Relaxed point defects in Se2In3As (P3m1)

Each is one defect in a periodic cell, named by the atoms that it adds and removes. Nearby atoms may have rearranged, and its site needn't be the most stable one. Unless it was free, the lattice is the bulk crystal's, which may come from another functional.

In in place of one As atom (As8In28Se18, charge -1, atomic moments summing to 0.6 μB), relaxed in r2SCAN+rVV10:
54
Lattice="-12.4134 0 0 -6.2067 -10.7503 0 -6.2067 3.5834 11.7762" pbc="T T T"
Se -10.357 -3.6 0.027
Se -12.427 -7.178 0.052
Se -14.505 -3.604 0.054
Se -6.21 -3.578 0.061
Se -8.277 -0.006 0.058
Se -4.158 -0.012 0.053
In -6.224 -8.387 0.828
In -2.044 -1.19 1.15
In -14.528 -8.348 1.183
In -10.314 -8.347 1.154
In -12.42 -4.786 1.186
In -8.287 -4.82 1.166
In -4.155 -4.826 1.201
In -10.387 -1.195 1.16
In -6.222 -1.202 1.24
In -18.602 -8.437 3.492
As -10.312 -8.392 3.724
As -12.435 -4.828 3.746
As -8.281 -4.783 3.723
As -10.297 -1.278 3.719
As -14.461 -1.231 3.718
As -14.519 -8.432 3.751
As -16.609 -4.851 3.764
As -6.178 -1.222 3.797
In -18.718 -6.087 4.815
In -14.512 -6.029 4.761
In -10.333 -5.993 4.751
In -16.514 -2.458 4.777
In -12.385 -2.424 4.751
In -8.26 -2.441 4.793
In -10.393 1.079 4.819
In -6.198 1.195 4.774
In -14.499 1.132 4.866
In -10.312 -5.997 7.544
In -12.391 -2.403 7.546
In -18.62 -5.969 7.576
In -14.486 -6.007 7.553
In -16.516 -2.427 7.573
In -8.276 -2.425 7.582
In -10.316 1.145 7.581
In -14.463 1.161 7.629
In -6.193 1.192 7.569
Se -20.694 -4.805 8.819
Se -16.529 -4.808 8.804
Se -12.397 -4.807 8.753
Se -18.595 -1.214 8.766
Se -14.447 -1.237 8.811
Se -10.339 -1.237 8.815
Se -16.532 2.383 8.798
Se -12.384 2.365 8.8
Se -8.26 2.371 8.801
Se -14.604 -3.515 11.612
Se -10.254 -3.519 11.645
Se -6.217 3.426 11.6

In in place of one Se atom (As9In28Se17, charge +1), relaxed in r2SCAN+rVV10:
54
Lattice="-12.4134 0 0 -6.2067 -10.7503 0 -6.2067 3.5834 11.7762" pbc="T T T"
Se -12.485 -7.268 0.037
Se -4.174 -7.163 0.042
Se -10.351 -3.71 0.017
Se -6.235 -3.575 0.026
Se -14.493 -3.604 0.066
Se -8.459 -0.086 0.134
Se -3.99 -0.072 0.161
In -6.378 -8.432 0.959
In -12.415 -4.873 1.145
In -10.814 -1.334 1.148
In -14.572 -8.435 1.195
In -10.354 -8.369 1.162
In -4.189 -4.788 1.175
In -8.29 -4.733 1.247
In -6.265 -1.192 1.16
In -1.959 -1.343 1.408
As -18.611 -8.456 3.625
As -10.358 -8.356 3.731
As -16.552 -4.795 3.733
As -12.41 -4.742 3.714
As -10.269 -1.207 3.726
As -6.156 -1.21 3.725
As -14.47 -8.358 3.76
As -8.233 -4.799 3.792
As -14.404 -1.179 3.964
In -18.584 -6.074 4.735
In -14.46 -5.954 4.735
In -10.357 -5.962 4.725
In -10.329 1.183 4.75
In -16.545 -2.425 4.802
In -12.272 -2.397 4.849
In -8.213 -2.395 4.796
In -6.2 1.171 4.755
In -14.492 1.286 4.803
In -18.59 -5.974 7.538
In -14.48 -5.872 7.508
In -10.291 -5.883 7.496
In -6.175 1.179 7.541
In -16.54 -2.372 7.603
In -8.226 -2.358 7.588
In -12.348 -2.299 7.623
In -10.357 1.22 7.612
In -14.466 1.256 7.651
Se -20.648 -4.767 8.778
Se -16.534 -4.77 8.801
Se -12.375 -4.751 8.768
Se -18.584 -1.161 8.839
Se -14.464 -1.147 8.798
Se -10.272 -1.136 8.845
Se -8.133 2.513 8.841
Se -12.389 2.425 8.853
Se -16.646 2.523 8.854
In -12.475 -7.061 10.803
Se -14.616 -3.453 11.769

In in place of one Se atom (As9In28Se17, charge +3), relaxed in r2SCAN+rVV10:
54
Lattice="-12.4134 0 0 -6.2067 -10.7503 0 -6.2067 3.5834 11.7762" pbc="T T T"
Se -6.211 -3.414 0.109
Se -8.13 -0.057 0.143
Se -4.275 -0.049 0.148
In -14.477 -8.288 1.137
In -10.389 -8.279 1.117
In -6.231 -8.333 1.087
In -4.097 -4.751 1.099
In -8.341 -4.74 1.072
In -10.379 -1.223 1.122
In -2.043 -1.23 1.127
In -12.429 -4.752 1.185
In -6.2 -1.208 1.601
As -8.325 -4.746 3.637
As -14.472 -8.402 3.711
As -10.373 -8.382 3.685
As -18.631 -8.33 3.658
As -16.503 -4.765 3.664
As -12.413 -4.807 3.741
As -14.466 -1.218 3.7
As -10.317 -1.214 3.7
As -6.183 -1.218 4.107
In -18.631 -5.914 4.553
In -14.475 1.198 4.605
In -10.384 1.194 4.62
In -14.489 -6.013 4.749
In -10.326 -6.001 4.741
In -12.391 -2.406 4.739
In -16.439 -2.457 4.855
In -8.339 -2.45 4.859
In -6.204 1.268 4.868
In -18.621 -5.561 7.334
In -14.743 1.012 7.396
In -10.118 1.031 7.423
In -14.48 -6 7.537
In -10.328 -5.998 7.532
In -12.395 -2.425 7.534
In -16.496 -2.434 7.641
In -8.311 -2.428 7.644
In -6.205 1.22 7.651
Se -20.668 -4.852 8.845
Se -16.561 -4.861 8.846
Se -12.403 -4.814 8.755
Se -18.606 -1.219 8.759
Se -14.419 -1.182 8.829
Se -10.378 -1.187 8.835
Se -16.479 2.383 8.835
Se -8.335 2.382 8.836
In -12.416 2.62 9.823
Se -12.42 -7.144 11.746
Se -14.509 -3.557 11.723
Se -10.354 -3.564 11.737
Se -18.645 -3.526 11.736
Se -16.61 0.019 11.712
Se -8.252 0.01 11.718

In in place of one Se atom (As9In28Se17, charge -1), loosely relaxed in r2SCAN+rVV10:
54
Lattice="-12.4134 0 0 -6.2067 -10.7503 0 -6.2067 3.5834 11.7762" pbc="T T T"
Se -10.507 -10.713 0.027
Se -12.401 -7.127 0.035
Se -16.474 -7.041 0.018
Se -8.348 -7.045 0.035
Se -14.551 -3.686 0.02
Se -10.31 -3.619 0.057
Se -6.214 -3.559 0.128
Se -8.176 0.016 0.056
In -6.19 -8.383 0.929
In -2.07 -1.164 0.965
In -14.472 -8.341 1.138
In -10.425 -1.107 1.061
In -10.339 -8.348 1.158
In -12.42 -4.731 1.16
In -4.148 -4.759 1.276
In -8.303 -4.747 1.258
In -6.228 -1.179 1.298
As -18.626 -8.436 3.601
As -14.494 -1.216 3.622
As -14.482 -8.368 3.712
As -10.348 -8.365 3.728
As -12.418 -4.762 3.728
As -10.296 -1.231 3.691
As -16.579 -4.797 3.827
As -8.251 -4.798 3.81
As -6.183 -1.232 3.848
In -12.415 -2.343 4.718
In -14.48 1.151 4.707
In -10.355 1.164 4.706
In -18.627 -6.103 4.775
In -14.467 -5.988 4.753
In -10.36 -5.975 4.753
In -16.477 -2.391 4.828
In -8.286 -2.404 4.841
In -6.213 1.199 4.759
In -14.481 -5.963 7.534
In -10.344 -5.954 7.537
In -12.427 -2.359 7.523
In -14.5 1.177 7.543
In -10.343 1.188 7.523
In -6.214 1.186 7.543
In -18.623 -6.02 7.565
In -16.531 -2.395 7.609
In -8.278 -2.401 7.617
Se -20.685 -4.811 8.804
Se -16.548 -4.807 8.789
Se -12.413 -4.782 8.785
Se -18.607 -1.182 8.807
Se -14.464 -1.178 8.814
Se -10.368 -1.177 8.777
Se -12.421 2.331 8.771
Se -16.615 2.432 8.825
Se -8.237 2.417 8.809
In -12.445 -7.171 11.316

In in place of one Se atom (As9In28Se17, charge -3), relaxed in r2SCAN+rVV10:
54
Lattice="-12.4134 0 0 -6.2067 -10.7503 0 -6.2067 3.5834 11.7762" pbc="T T T"
Se -14.412 -10.71 0.119
Se -16.509 -7.085 0.117
Se -12.396 -7.115 0.129
Se -8.28 -7.135 0.14
Se -14.529 -3.579 0.106
Se -10.325 -3.563 0.115
Se -4.242 0.026 0.111
Se -6.224 -3.562 0.168
In -6.18 -8.78 1.019
In -10.662 -0.922 0.984
In -1.784 -0.925 1.028
In -10.325 -8.356 1.217
In -14.488 -8.328 1.207
In -12.426 -4.684 1.192
In -8.325 -4.788 1.256
In -4.125 -4.758 1.275
In -6.224 -1.167 1.305
As -18.629 -8.287 3.62
As -14.538 -1.273 3.637
As -10.325 -1.247 3.592
As -14.517 -8.389 3.784
As -10.307 -8.4 3.794
As -16.585 -4.759 3.846
As -12.415 -4.764 3.771
As -8.249 -4.756 3.829
As -6.212 -1.236 3.869
In -12.416 -2.305 4.72
In -14.367 1.1 4.687
In -10.46 1.116 4.679
In -14.489 -5.98 4.761
In -10.338 -5.981 4.752
In -6.211 1.195 4.774
In -18.626 -6.024 4.869
In -16.509 -2.368 4.902
In -8.354 -2.352 4.858
In -14.502 -5.968 7.538
In -10.31 -5.975 7.528
In -12.406 -2.339 7.505
In -14.359 1.109 7.468
In -10.425 1.122 7.462
In -6.195 1.166 7.549
In -18.616 -5.993 7.648
In -8.3 -2.383 7.643
In -16.541 -2.395 7.676
Se -12.401 -4.763 8.737
Se -16.446 2.337 8.672
Se -8.335 2.351 8.699
Se -20.704 -4.792 8.847
Se -14.443 -1.203 8.841
Se -10.383 -1.184 8.828
Se -12.396 2.342 8.813
Se -16.522 -4.806 8.866
Se -18.626 -1.176 8.859
In -12.45 -7.182 10.723

In in place of one Se atom (As9In28Se17, charge -2, atomic moments summing to 0.6 μB), loosely relaxed in r2SCAN+rVV10:
54
Lattice="-12.4134 0 0 -6.2067 -10.7503 0 -6.2067 3.5834 11.7762" pbc="T T T"
Se -14.4 -10.72 0.089
Se -10.464 -10.723 0.083
Se -16.485 -7.069 0.076
Se -12.384 -7.116 0.083
Se -8.285 -7.106 0.109
Se -14.536 -3.63 0.069
Se -10.323 -3.558 0.094
Se -6.22 -3.559 0.139
In -6.146 -8.6 1.017
In -1.907 -1.054 1.018
In -10.58 -0.965 1.034
In -10.319 -8.351 1.187
In -14.464 -8.334 1.168
In -8.321 -4.763 1.238
In -12.413 -4.702 1.175
In -4.139 -4.756 1.267
In -6.226 -1.173 1.293
As -18.625 -8.365 3.658
As -14.503 -8.384 3.746
As -14.499 -1.235 3.657
As -10.311 -1.24 3.651
As -10.328 -8.38 3.762
As -16.577 -4.778 3.827
As -12.419 -4.76 3.75
As -8.255 -4.775 3.805
As -6.194 -1.232 3.851
In -12.405 -2.331 4.744
In -14.437 1.135 4.727
In -10.398 1.13 4.719
In -18.63 -6.043 4.816
In -14.477 -5.989 4.755
In -10.35 -5.974 4.752
In -8.312 -2.381 4.846
In -6.213 1.197 4.765
In -16.494 -2.381 4.856
In -14.495 -5.974 7.536
In -10.328 -5.968 7.534
In -12.418 -2.368 7.542
In -14.446 1.143 7.533
In -10.375 1.153 7.515
In -6.207 1.172 7.547
In -18.623 -6.003 7.604
In -16.538 -2.399 7.639
In -8.289 -2.395 7.629
Se -20.697 -4.802 8.828
Se -16.535 -4.809 8.827
Se -12.409 -4.805 8.785
Se -18.616 -1.182 8.834
Se -14.46 -1.198 8.84
Se -10.374 -1.19 8.814
Se -12.411 2.34 8.794
Se -16.544 2.387 8.766
Se -8.279 2.385 8.77
In -12.483 -7.144 10.967

As in place of one In atom (As10In26Se18, charge -2), loosely relaxed in r2SCAN+rVV10:
54
Lattice="-12.4134 0 0 -6.2067 -10.7503 0 -6.2067 3.5834 11.7762" pbc="T T T"
Se -10.337 -10.731 0.042
Se -16.456 -7.15 0.02
Se -14.476 -3.569 0.041
Se -10.289 -3.565 0.032
Se -8.198 -7.141 0.087
Se -6.167 -3.554 0.073
In -10.34 -8.298 1.137
In -12.363 -4.801 1.118
In -10.281 -1.095 1.085
In -6.077 -8.359 1.172
In -4.111 -4.808 1.204
In -8.245 -4.748 1.204
In -2.058 -1.177 1.184
In -6.233 -1.14 1.188
In -14.283 -8.243 1.349
As -10.518 -8.419 3.697
As -12.53 -4.939 3.682
As -14.499 -1.231 3.746
As -10.458 -1.195 3.695
As -15.075 -8.712 3.822
As -18.659 -8.486 3.787
As -16.519 -4.838 3.771
As -8.271 -4.811 3.766
As -6.235 -1.178 3.754
In -14.54 -6.307 4.746
In -10.389 -6.018 4.716
In -12.45 -2.54 4.724
In -8.337 -2.363 4.744
In -6.518 1.271 4.725
In -18.594 -6.041 4.789
In -16.585 -2.423 4.754
In -14.623 1.18 4.761
As -11.02 0.764 5.121
In -14.396 -5.99 7.54
In -10.325 -5.955 7.51
In -16.51 -2.373 7.543
In -12.353 -2.343 7.5
In -8.255 -2.337 7.53
In -14.43 1.229 7.538
In -6.171 1.266 7.519
In -18.57 -5.975 7.573
In -10.19 1.328 7.686
Se -20.658 -4.743 8.708
Se -14.429 -1.171 8.743
Se -18.579 -1.146 8.729
Se -16.476 -4.767 8.755
Se -12.361 -4.74 8.753
Se -10.306 -1.186 8.78
Se -16.513 2.425 8.762
Se -12.423 2.431 8.835
Se -8.079 2.483 8.962
Se -18.493 -3.519 11.616
Se -12.434 -7.143 11.749
Se -20.617 -7.063 11.757

Se in place of one In atom (As9In26Se19, charge +1), relaxed in r2SCAN+rVV10:
54
Lattice="-12.4134 0 0 -6.2067 -10.7503 0 -6.2067 3.5834 11.7762" pbc="T T T"
Se -8.241 -7.135 0.037
Se -10.332 -3.504 0.043
Se -18.626 -10.718 0.058
Se -14.486 -10.698 0.073
Se -16.541 -7.169 0.086
In -10.337 -8.34 1.129
In -12.41 -4.733 1.136
In -2.095 -1.184 1.148
In -14.414 -8.299 1.222
In -6.211 -8.341 1.234
In -8.269 -4.736 1.165
In -4.138 -4.741 1.155
In -6.19 -1.181 1.154
In -10.347 -1.14 1.23
As -10.283 -8.345 3.689
As -16.531 -4.81 3.71
As -12.345 -4.763 3.696
As -8.269 -4.779 3.726
As -14.534 -1.257 3.704
As -6.191 -1.2 3.711
As -18.739 -8.401 3.836
As -14.317 -8.294 3.795
As -10.408 -1.263 3.832
Se -10.364 1.191 4.534
In -10.323 -5.987 4.789
In -18.597 -5.943 4.792
In -14.424 -5.897 4.774
In -16.582 -2.44 4.794
In -12.524 -2.436 4.835
In -8.22 -2.394 4.798
In -14.583 1.067 4.838
In -6.088 1.165 4.778
In -10.377 1.16 7.445
In -14.475 -5.92 7.539
In -6.134 1.143 7.543
In -10.342 -5.99 7.574
In -18.614 -5.927 7.561
In -16.551 -2.412 7.586
In -12.482 -2.444 7.598
In -8.212 -2.429 7.568
In -14.555 1.133 7.601
Se -10.346 -1.191 8.642
Se -8.306 2.348 8.585
Se -12.401 2.356 8.642
Se -20.687 -4.794 8.805
Se -16.538 -4.795 8.812
Se -12.4 -4.813 8.824
Se -18.602 -1.206 8.816
Se -14.501 -1.227 8.849
Se -16.556 2.391 8.83
Se -16.555 -7.144 11.751
Se -18.594 -3.533 11.757
Se -12.409 0.026 11.764
Se -8.282 0.025 11.755

Se in place of one In atom (As9In26Se19, charge +3), relaxed in r2SCAN+rVV10:
54
Lattice="-12.4134 0 0 -6.2067 -10.7503 0 -6.2067 3.5834 11.7762" pbc="T T T"
Se -12.427 -7.138 0.046
Se -8.301 -7.146 0.027
Se -10.37 -3.567 0.04
In -6.198 -8.344 1.044
In -10.345 -1.14 1.026
In -14.521 -8.36 1.052
In -8.27 -4.747 1.143
In -4.142 -4.739 1.119
In -6.195 -1.183 1.13
In -2.085 -1.177 1.119
In -10.362 -8.358 1.182
In -12.441 -4.753 1.201
As -18.574 -8.363 3.668
As -14.545 -8.419 3.683
As -10.373 -8.386 3.747
As -8.311 -4.811 3.711
As -16.546 -4.744 3.675
As -14.456 -1.199 3.674
As -10.307 -1.151 3.657
As -6.159 -1.244 3.686
As -12.423 -4.808 3.764
Se -10.362 1.178 4.495
In -14.554 -5.956 4.796
In -10.357 -6.007 4.809
In -18.571 -5.895 4.788
In -16.494 -2.381 4.788
In -12.431 -2.371 4.783
In -8.184 -2.406 4.793
In -14.48 1.137 4.781
In -6.211 1.087 4.803
In -10.334 -5.991 7.581
In -18.577 -5.89 7.564
In -14.511 -5.92 7.571
In -16.519 -2.393 7.58
In -12.462 -2.407 7.561
In -8.169 -2.428 7.572
In -14.518 1.13 7.559
In -6.155 1.114 7.58
In -10.34 1.178 8.413
Se -20.669 -4.793 8.796
Se -16.537 -4.759 8.835
Se -12.417 -4.784 8.769
Se -10.307 -1.33 8.807
Se -18.578 -1.227 8.835
Se -14.464 -1.205 8.827
Se -16.541 2.357 8.783
Se -8.167 2.432 8.82
Se -12.501 2.459 8.793
Se -20.661 -7.157 11.714
Se -12.436 -7.145 11.719
Se -10.354 -3.538 11.724
Se -12.418 0.024 11.745
Se -16.559 -7.139 11.759
Se -8.274 0.022 11.762

Se in place of one In atom (As9In26Se19, charge -1), loosely relaxed in r2SCAN+rVV10:
54
Lattice="-12.4134 0 0 -6.2067 -10.7503 0 -6.2067 3.5834 11.7762" pbc="T T T"
Se -4.218 -7.208 0.034
Se -6.274 -3.587 0.035
Se -4.221 -0.008 0.007
Se -8.386 0.039 0.128
Se -12.722 -7.266 0.273
In -6.51 -8.344 0.988
In -12.5 -4.783 1.141
In -8.404 -4.787 1.134
In -2.106 -1.185 1.137
In -10.488 -8.363 1.156
In -4.199 -4.817 1.163
In -6.288 -1.182 1.182
In -10.491 -1.23 1.276
In -14.836 -8.466 1.529
As -18.34 -8.66 3.456
As -10.343 -8.402 3.721
As -16.539 -4.883 3.727
As -8.237 -4.788 3.687
As -12.298 -4.593 3.688
As -6.279 -1.285 3.743
As -14.562 -1.249 3.697
As -10.415 -0.566 3.756
As -14.373 -8.274 4.138
In -18.61 -6.268 4.564
In -8.557 -2.302 4.592
In -12.288 -2.143 4.649
In -14.328 1.21 4.571
In -10.325 -5.977 4.7
In -16.611 -2.49 4.747
In -14.329 -5.732 4.827
In -6.083 1.03 4.89
Se -16.27 -8.531 5.589
In -18.576 -6.056 7.367
In -8.195 -2.461 7.396
In -12.368 -2.373 7.44
In -14.361 1.158 7.381
In -10.289 -5.976 7.498
In -16.505 -2.451 7.531
In -14.4 -5.944 7.598
In -6.023 1.12 7.669
In -10.059 1.207 7.995
Se -16.568 -4.855 8.727
Se -20.602 -4.823 8.674
Se -10.243 -1.27 8.746
Se -14.435 -1.195 8.691
Se -12.332 2.346 8.726
Se -16.353 2.378 8.736
Se -12.3 -4.707 8.77
Se -18.575 -1.307 8.79
Se -7.975 2.455 8.96
Se -14.779 -3.509 11.601
Se -16.655 0.027 11.745
Se -6.288 3.535 11.674
Se -8.366 -0.005 11.769

Se in place of one In atom (As9In26Se19, charge -3), relaxed in r2SCAN+rVV10:
54
Lattice="-12.4134 0 0 -6.2067 -10.7503 0 -6.2067 3.5834 11.7762" pbc="T T T"
Se -10.321 -3.439 0.009
Se -10.367 -10.717 0.052
Se -14.531 -3.597 0.067
Se -6.173 -3.572 0.086
In -14.37 -8.286 1.108
In -12.357 -4.756 1.081
In -8.316 -4.767 1.138
In -10.342 -8.28 1.152
In -6.304 -8.343 1.194
In -4.15 -4.885 1.243
In -2.051 -1.167 1.168
In -6.269 -1.146 1.19
In -10.369 -1.093 1.341
As -14.749 -8.492 3.632
As -12.348 -4.72 3.643
As -18.234 -8.671 3.703
As -10.313 -8.384 3.725
As -8.183 -4.754 3.695
As -14.527 -1.228 3.732
As -16.525 -4.888 3.807
As -6.259 -1.175 3.754
As -10.411 -0.63 3.868
In -14.341 -6.128 4.639
In -12.289 -2.274 4.628
In -8.49 -2.282 4.614
In -14.306 1.232 4.644
In -18.612 -6.256 4.673
In -10.283 -5.944 4.674
In -16.616 -2.455 4.71
In -6.357 1.308 4.654
Se -16.413 -8.471 6.052
In -14.534 -6.249 7.429
In -12.431 -2.464 7.43
In -8.275 -2.432 7.423
In -18.622 -6.154 7.477
In -10.347 -5.95 7.474
In -16.558 -2.472 7.496
In -14.459 1.176 7.461
In -6.252 1.203 7.472
In -10.356 1.235 8.288
Se -16.535 -4.899 8.657
Se -20.684 -4.791 8.712
Se -12.428 -4.819 8.683
Se -18.621 -1.218 8.677
Se -14.487 -1.239 8.681
Se -16.544 2.38 8.653
Se -10.358 -1.324 8.8
Se -12.64 2.391 9.063
Se -8.05 2.368 9.106
Se -18.5 -3.495 11.602
Se -10.373 -3.585 11.746
Se -14.546 -3.518 11.665
Se -20.722 -7.164 11.764
Se -6.216 3.569 11.753

Se in place of one In atom (As9In26Se19, charge +2, atomic moments summing to 0.5 μB), relaxed in r2SCAN+rVV10:
54
Lattice="-12.4134 0 0 -6.2067 -10.7503 0 -6.2067 3.5834 11.7762" pbc="T T T"
Se -14.474 -10.709 0.04
Se -6.216 -10.723 0.034
Se -16.542 -7.155 0.043
Se -12.411 -7.129 0.011
Se -8.24 -7.144 0.05
Se -10.339 -3.501 0.062
In -10.34 -8.351 1.133
In -12.425 -4.734 1.142
In -4.14 -4.731 1.125
In -6.181 -1.186 1.133
In -2.098 -1.189 1.129
In -14.454 -8.321 1.184
In -6.187 -8.349 1.191
In -8.261 -4.736 1.153
In -10.343 -1.122 1.191
As -10.31 -8.353 3.698
As -16.542 -4.793 3.682
As -12.362 -4.777 3.706
As -8.285 -4.784 3.719
As -14.519 -1.25 3.686
As -6.178 -1.217 3.692
As -18.686 -8.399 3.812
As -14.368 -8.323 3.786
As -10.375 -1.209 3.816
Se -10.363 1.19 4.578
In -10.33 -5.992 4.8
In -18.589 -5.917 4.797
In -14.468 -5.88 4.787
In -16.563 -2.434 4.796
In -12.515 -2.419 4.828
In -8.19 -2.399 4.809
In -14.567 1.066 4.829
In -6.1 1.121 4.797
In -10.342 -5.991 7.584
In -18.611 -5.903 7.569
In -14.486 -5.898 7.557
In -16.549 -2.413 7.592
In -12.495 -2.444 7.598
In -8.191 -2.438 7.581
In -14.56 1.122 7.597
In -6.124 1.13 7.566
In -10.37 1.165 7.586
Se -10.339 -1.212 8.646
Se -12.418 2.375 8.642
Se -8.287 2.364 8.599
Se -20.687 -4.797 8.818
Se -16.542 -4.786 8.834
Se -12.402 -4.808 8.825
Se -18.594 -1.214 8.837
Se -16.551 2.385 8.833
Se -14.503 -1.227 8.856
Se -16.552 -7.143 11.737
Se -12.415 0.025 11.74
Se -8.278 0.023 11.736

Se in place of one In atom (As9In26Se19, charge -2, atomic moments summing to 0.6 μB), relaxed in r2SCAN+rVV10:
54
Lattice="-12.4134 0 0 -6.2067 -10.7503 0 -6.2067 3.5834 11.7762" pbc="T T T"
Se -10.378 -10.736 0.026
Se -12.488 -7.174 0.007
Se -2.137 -3.59 0.036
Se -8.333 0.006 0.023
Se -6.212 -3.583 0.067
In -6.405 -8.341 1.086
In -12.413 -4.767 1.086
In -8.353 -4.777 1.13
In -10.402 -8.32 1.152
In -4.169 -4.849 1.227
In -6.266 -1.161 1.173
In -2.062 -1.173 1.153
In -14.589 -8.379 1.273
In -10.411 -1.157 1.302
As -18.279 -8.642 3.57
As -12.328 -4.683 3.647
As -10.316 -8.393 3.722
As -8.201 -4.769 3.685
As -14.518 -1.232 3.717
As -6.256 -1.215 3.737
As -16.537 -4.87 3.791
As -10.389 -0.631 3.812
As -14.608 -8.405 3.897
In -18.613 -6.257 4.635
In -8.494 -2.297 4.6
In -12.273 -2.24 4.629
In -14.297 1.227 4.614
In -14.336 -5.952 4.736
In -10.295 -5.958 4.678
In -16.6 -2.446 4.727
In -6.232 1.19 4.772
Se -16.402 -8.468 5.888
In -18.618 -6.103 7.442
In -12.41 -2.434 7.427
In -8.244 -2.443 7.41
In -14.412 1.168 7.43
In -14.471 -6.107 7.518
In -10.335 -5.963 7.478
In -16.536 -2.454 7.511
In -6.153 1.155 7.57
In -10.253 1.219 8.171
Se -16.556 -4.868 8.689
Se -20.665 -4.805 8.693
Se -12.376 -4.773 8.731
Se -18.605 -1.266 8.739
Se -14.459 -1.22 8.685
Se -16.463 2.378 8.686
Se -10.317 -1.306 8.774
Se -12.527 2.381 8.95
Se -8.032 2.396 9.045
Se -14.657 -3.511 11.621
Se -6.233 3.552 11.714
Se -10.397 -3.588 11.772
Se -16.576 0.093 11.753

Se in place of one As atom (As19In60Se41, charge +1), relaxed in r2SCAN+rVV10:
120
Lattice="-10.3445 -3.5834 -11.7762 10.3445 -3.5834 -11.7762 -2.0689 -10.7503 11.7762" pbc="T T T"
In 0.009 -9.593 -18.75
In -2.115 -6.013 -18.732
In 2.132 -6.014 -18.723
In 0.008 -9.576 -15.963
In -2.042 -5.962 -15.939
In 2.056 -5.963 -15.93
Se -2.058 -8.359 -14.767
Se 2.075 -8.361 -14.764
Se -4.127 -4.786 -14.766
Se 4.145 -4.785 -14.761
Se 0.009 -11.96 -14.747
Se 0.007 -4.779 -14.715
Se 0.022 -14.313 -11.77
Se -2.074 -10.729 -11.794
Se 2.065 -10.74 -11.773
Se -4.144 -7.157 -11.776
Se -0.006 -7.158 -11.771
Se 4.134 -7.157 -11.773
In -2.074 -15.515 -10.772
In -4.14 -11.907 -10.625
In -0.011 -11.909 -10.621
In 6.199 -8.355 -10.609
In -6.21 -8.35 -10.61
In -2.076 -8.347 -10.61
In 2.065 -8.348 -10.609
In -8.26 -4.78 -10.611
In -4.137 -4.775 -10.605
In -0.004 -4.769 -10.606
In 4.126 -4.773 -10.606
In 8.247 -4.783 -10.615
Se -2.059 -15.526 -8.116
As -4.149 -11.961 -8.05
As 2.064 -15.518 -8.037
As 0.016 -11.965 -8.047
As 4.149 -11.943 -8.037
As -6.207 -8.366 -8.035
As -2.065 -8.369 -8.037
As 2.071 -8.372 -8.036
As 6.22 -8.357 -8.034
As -8.289 -4.787 -8.038
As -4.135 -4.783 -8.032
As 0.005 -4.785 -8.035
As 4.146 -4.785 -8.034
As 8.308 -4.784 -8.042
In -6.217 -13.137 -6.98
In -2.068 -13.066 -6.958
In 2.09 -13.133 -6.976
In -8.271 -9.567 -6.988
In -4.133 -9.561 -6.992
In 0.003 -9.566 -6.991
In 4.148 -9.553 -6.991
In -6.201 -5.976 -6.987
In -2.062 -5.979 -6.987
In 2.073 -5.981 -6.989
In 6.22 -5.969 -6.99
In -4.134 -2.396 -6.985
In 0.008 -2.397 -6.99
In 4.154 -2.395 -6.991
In -2.063 -13.16 -4.161
In 6.213 -13.151 -4.2
In -6.203 -13.141 -4.194
In 2.079 -13.141 -4.19
In -8.268 -9.564 -4.2
In -4.132 -9.55 -4.202
In 4.145 -9.56 -4.203
In 8.283 -9.564 -4.197
In 0.01 -9.55 -4.201
In -6.194 -5.98 -4.197
In -2.059 -5.977 -4.199
In 2.076 -5.978 -4.201
In 6.21 -5.979 -4.2
In -4.124 -2.402 -4.195
In 0.007 -2.4 -4.202
In 4.141 -2.4 -4.201
Se -8.269 -11.95 -2.977
Se 8.283 -11.954 -2.975
Se -4.125 -11.946 -2.99
Se 0.001 -11.947 -2.99
Se 4.149 -11.948 -2.977
Se -6.201 -8.367 -2.979
Se -2.062 -8.367 -2.981
Se 2.08 -8.365 -2.979
Se 6.215 -8.366 -2.979
Se -4.129 -4.787 -2.976
Se 0.009 -4.785 -2.978
Se 4.147 -4.784 -2.979
Se -2.059 -1.202 -2.976
Se 2.077 -1.204 -2.979
Se -8.277 -14.333 -0.005
Se -4.144 -14.325 0.009
Se -0.005 -14.324 0.006
Se 4.128 -14.333 -0.008
Se -6.211 -10.741 0.004
Se -2.075 -10.742 0.003
Se 2.058 -10.74 -0.001
Se 6.175 -10.727 0.003
Se -4.143 -7.156 -0.003
Se -0.011 -7.156 -0.004
Se 4.128 -7.154 -0.001
Se -2.078 -3.576 -0.003
Se 2.063 -3.575 0.001
Se -0.005 -0.014 0.006
In -8.256 -11.957 1.165
In 4.106 -11.953 1.155
In -4.14 -11.936 1.17
In -0.01 -11.937 1.169
In -2.078 -8.352 1.164
In -6.206 -8.349 1.165
In 2.055 -8.349 1.16
In -0.009 -4.77 1.16
As -4.137 -11.952 3.744
As 0.013 -11.952 3.743
As 4.159 -11.935 3.729
As -2.066 -8.37 3.737
As 2.066 -8.369 3.735
As 0.003 -4.796 3.735
In -4.131 -9.563 4.787
In 0 -9.563 4.788
In -2.066 -5.985 4.789
In 0.008 -9.566 7.578
